Relaxed structures from a DFT study of CHNH adsorbed on Al/Ni-terminated NiAl(110)

They can include metastable forms and reference structures, such as a clean host or a free molecule. Learned potentials proposed many of the starting structures, and made any amorphous part.

A slab (Al32CH2NNi32), relaxed in rev-vdW-DF2 with the first 32 atoms held:
68
Lattice="9.9787 0 0 -3.3262 9.408 0 0 0 22.5" pbc="T T F"
Ni 0 0 6
Al 2.495 0 6
Ni 4.989 0 6
Al 7.484 0 6
Al -0.832 2.352 6
Ni 1.663 2.352 6
Al 4.158 2.352 6
Ni 6.652 2.352 6
Ni -1.663 4.704 6
Al 0.832 4.704 6
Ni 3.326 4.704 6
Al 5.821 4.704 6
Al -2.495 7.056 6
Ni 0 7.056 6
Al 2.495 7.056 6
Ni 4.989 7.056 6
Al 0.832 1.176 8.037
Ni 3.326 1.176 8.037
Al 5.821 1.176 8.037
Ni 8.316 1.176 8.037
Ni 0 3.528 8.037
Al 2.495 3.528 8.037
Ni 4.989 3.528 8.037
Al 7.484 3.528 8.037
Al -0.832 5.88 8.037
Ni 1.663 5.88 8.037
Al 4.158 5.88 8.037
Ni 6.653 5.88 8.037
Ni -1.663 8.232 8.037
Al 0.832 8.232 8.037
Ni 3.326 8.232 8.037
Al 5.821 8.232 8.037
Ni 6.659 2.347 10.021
Al 9.138 2.345 10.043
Ni -1.655 4.688 10.025
Al 0.846 4.706 10.03
Ni 3.336 4.728 10.013
Al 5.825 4.7 10.048
Al 7.477 7.037 10.044
Ni 0 7.057 10.032
Al 2.502 7.07 10.041
Ni 4.988 7.057 10.019
Al 4.155 9.4 10.043
Ni 4.954 0.023 10.072
Ni 1.658 2.321 10.076
Al 4.155 2.359 10.087
Ni -3.293 9.404 10.096
Al -0.84 9.405 10.102
Ni 0.009 3.554 11.933
Ni 8.291 1.146 11.969
Ni 5.027 3.568 11.992
Ni 6.652 5.842 11.979
Ni 1.677 5.898 11.96
Ni 3.342 8.229 11.981
Ni 3.449 1.221 12.141
Al 2.519 3.592 12.087
Ni -1.646 8.052 12.059
Al 0.866 8.201 12.099
Al 5.867 1.193 12.17
Al 0.716 1.252 12.181
Al 7.503 3.512 12.169
Al -0.815 5.819 12.159
Al 4.172 5.889 12.167
Al 5.828 8.201 12.154
C -0.712 9.1 13.428
N 2.02 0.941 13.554
H -0.163 8.792 14.338
H 2.154 1.436 14.444

A slab (Al32CH2NNi32), relaxed in rev-vdW-DF2 with the first 32 atoms held:
68
Lattice="9.9787 0 0 -3.3262 9.408 0 0 0 22.5" pbc="T T F"
Ni 0 0 6
Al 2.495 0 6
Ni 4.989 0 6
Al 7.484 0 6
Al -0.832 2.352 6
Ni 1.663 2.352 6
Al 4.158 2.352 6
Ni 6.652 2.352 6
Ni -1.663 4.704 6
Al 0.832 4.704 6
Ni 3.326 4.704 6
Al 5.821 4.704 6
Al -2.495 7.056 6
Ni 0 7.056 6
Al 2.495 7.056 6
Ni 4.989 7.056 6
Al 0.832 1.176 8.037
Ni 3.326 1.176 8.037
Al 5.821 1.176 8.037
Ni 8.316 1.176 8.037
Ni 0 3.528 8.037
Al 2.495 3.528 8.037
Ni 4.989 3.528 8.037
Al 7.484 3.528 8.037
Al -0.832 5.88 8.037
Ni 1.663 5.88 8.037
Al 4.158 5.88 8.037
Ni 6.653 5.88 8.037
Ni -1.663 8.232 8.037
Al 0.832 8.232 8.037
Ni 3.326 8.232 8.037
Al 5.821 8.232 8.037
Ni 4.981 0.016 10.025
Al 7.48 0.004 10.048
Al 4.167 2.358 10.043
Ni 6.646 2.357 10.021
Al 5.823 4.712 10.043
Al 7.477 7.042 10.041
Ni 0 7.055 10.032
Al 2.502 7.075 10.043
Ni 4.99 7.055 10.019
Al -0.846 9.406 10.031
Ni 6.643 9.384 10.013
Al -0.829 2.345 10.087
Ni 1.668 2.383 10.076
Ni -1.628 4.681 10.072
Al 0.84 4.707 10.102
Ni 3.293 4.708 10.097
Ni 3.317 1.15 11.933
Ni 8.278 1.135 11.992
Ni 5.014 3.558 11.969
Ni 6.637 5.883 11.981
Ni -1.677 8.214 11.96
Ni 3.327 8.27 11.979
Al 0.807 1.112 12.087
Ni -0.124 3.482 12.141
Al -0.866 5.91 12.1
Ni 1.647 6.06 12.059
Al 5.802 1.192 12.169
Al 2.611 3.452 12.181
Al 7.438 3.511 12.17
Al 4.151 5.911 12.154
Al 5.807 8.223 12.167
Al 0.815 8.293 12.159
C 0.711 5.011 13.427
N 1.305 3.761 13.553
H 0.163 5.319 14.337
H 1.173 3.268 14.444

A slab (Al32CH2NNi32), relaxed in rev-vdW-DF2 with the first 32 atoms held:
68
Lattice="9.9787 0 0 -3.3262 9.408 0 0 0 22.5" pbc="T T F"
Ni 0 0 6
Al 2.495 0 6
Ni 4.989 0 6
Al 7.484 0 6
Al -0.832 2.352 6
Ni 1.663 2.352 6
Al 4.158 2.352 6
Ni 6.652 2.352 6
Ni -1.663 4.704 6
Al 0.832 4.704 6
Ni 3.326 4.704 6
Al 5.821 4.704 6
Al -2.495 7.056 6
Ni 0 7.056 6
Al 2.495 7.056 6
Ni 4.989 7.056 6
Al 0.832 1.176 8.037
Ni 3.326 1.176 8.037
Al 5.821 1.176 8.037
Ni 8.316 1.176 8.037
Ni 0 3.528 8.037
Al 2.495 3.528 8.037
Ni 4.989 3.528 8.037
Al 7.484 3.528 8.037
Al -0.832 5.88 8.037
Ni 1.663 5.88 8.037
Al 4.158 5.88 8.037
Ni 6.653 5.88 8.037
Ni -1.663 8.232 8.037
Al 0.832 8.232 8.037
Ni 3.326 8.232 8.037
Al 5.821 8.232 8.037
Ni 1.673 2.346 10.014
Al -0.812 2.352 10.044
Al 0.856 4.708 10.035
Ni 0.011 7.046 10.023
Al 2.497 7.044 10.044
Al -2.488 7.056 10.035
Ni 4.988 7.054 10.012
Ni -3.322 9.396 10.019
Al -0.846 9.381 10.019
Al 4.157 9.393 10.033
Ni 4.98 0.007 10.057
Ni 6.679 2.343 10.12
Al 4.187 2.353 10.101
Ni 3.373 4.683 10.076
Al 5.838 4.686 10.086
Ni 8.315 4.697 10.06
Ni 3.228 1.081 11.915
Ni 8.343 1.136 11.913
Ni 0.062 3.549 11.954
Ni 1.67 5.88 11.977
Ni 6.678 5.954 11.952
Ni -1.674 8.214 11.975
Ni 3.322 8.209 11.966
Al 2.479 3.511 12.122
Ni 4.953 3.649 12.13
Al 5.843 1.085 12.189
Al 0.814 1.172 12.157
Al 7.638 3.536 12.223
Al -0.807 5.893 12.162
Al 4.157 5.933 12.155
Al 0.825 8.212 12.171
Al 5.817 8.237 12.162
N 5.499 2.325 13.634
C 6.29 3.45 13.684
H 4.781 2.216 14.36
H 6.136 4.115 14.544

A slab (Al32CH2NNi32), relaxed in rev-vdW-DF2 with the first 32 atoms held:
68
Lattice="9.9787 0 0 -3.3262 9.408 0 0 0 22.5" pbc="T T F"
Ni 0 0 6
Al 2.495 0 6
Ni 4.989 0 6
Al 7.484 0 6
Al -0.832 2.352 6
Ni 1.663 2.352 6
Al 4.158 2.352 6
Ni 6.652 2.352 6
Ni -1.663 4.704 6
Al 0.832 4.704 6
Ni 3.326 4.704 6
Al 5.821 4.704 6
Al -2.495 7.056 6
Ni 0 7.056 6
Al 2.495 7.056 6
Ni 4.989 7.056 6
Al 0.832 1.176 8.037
Ni 3.326 1.176 8.037
Al 5.821 1.176 8.037
Ni 8.316 1.176 8.037
Ni 0 3.528 8.037
Al 2.495 3.528 8.037
Ni 4.989 3.528 8.037
Al 7.484 3.528 8.037
Al -0.832 5.88 8.037
Ni 1.663 5.88 8.037
Al 4.158 5.88 8.037
Ni 6.653 5.88 8.037
Ni -1.663 8.232 8.037
Al 0.832 8.232 8.037
Ni 3.326 8.232 8.037
Al 5.821 8.232 8.037
Ni 4.983 0.011 10.027
Ni 6.648 2.344 10.024
Al 4.154 2.365 10.036
Ni 3.335 4.725 10.016
Ni 4.993 7.046 10.025
Al 7.477 7.05 10.038
Ni 0.005 7.066 10.019
Al 2.495 7.067 10.045
Al 4.141 9.386 10.029
Al 2.493 0 10.053
Ni 9.971 0.019 10.076
Ni 1.635 2.335 10.112
Al -0.826 2.359 10.102
Ni -1.632 4.691 10.07
Al 0.839 4.707 10.063
Al 5.829 4.7 10.05
Ni 8.231 1.089 11.929
Ni 3.34 1.205 11.945
Ni 4.98 3.537 11.978
Ni 1.681 5.939 11.97
Ni 6.645 5.877 11.976
Ni -1.671 8.199 11.955
Ni 3.307 8.224 11.982
Al 7.445 3.522 12.133
Ni -0.067 3.642 12.103
Al 2.503 3.571 12.097
Al -0.839 5.933 12.141
Al 5.798 1.179 12.173
Al 4.156 5.886 12.168
Al 5.806 8.199 12.153
Al 0.816 8.26 12.166
Al 0.868 1.08 12.267
C 0.139 3.02 13.866
N 0.552 1.784 14.045
H -0.045 3.626 14.77
H 0.693 1.424 14.996
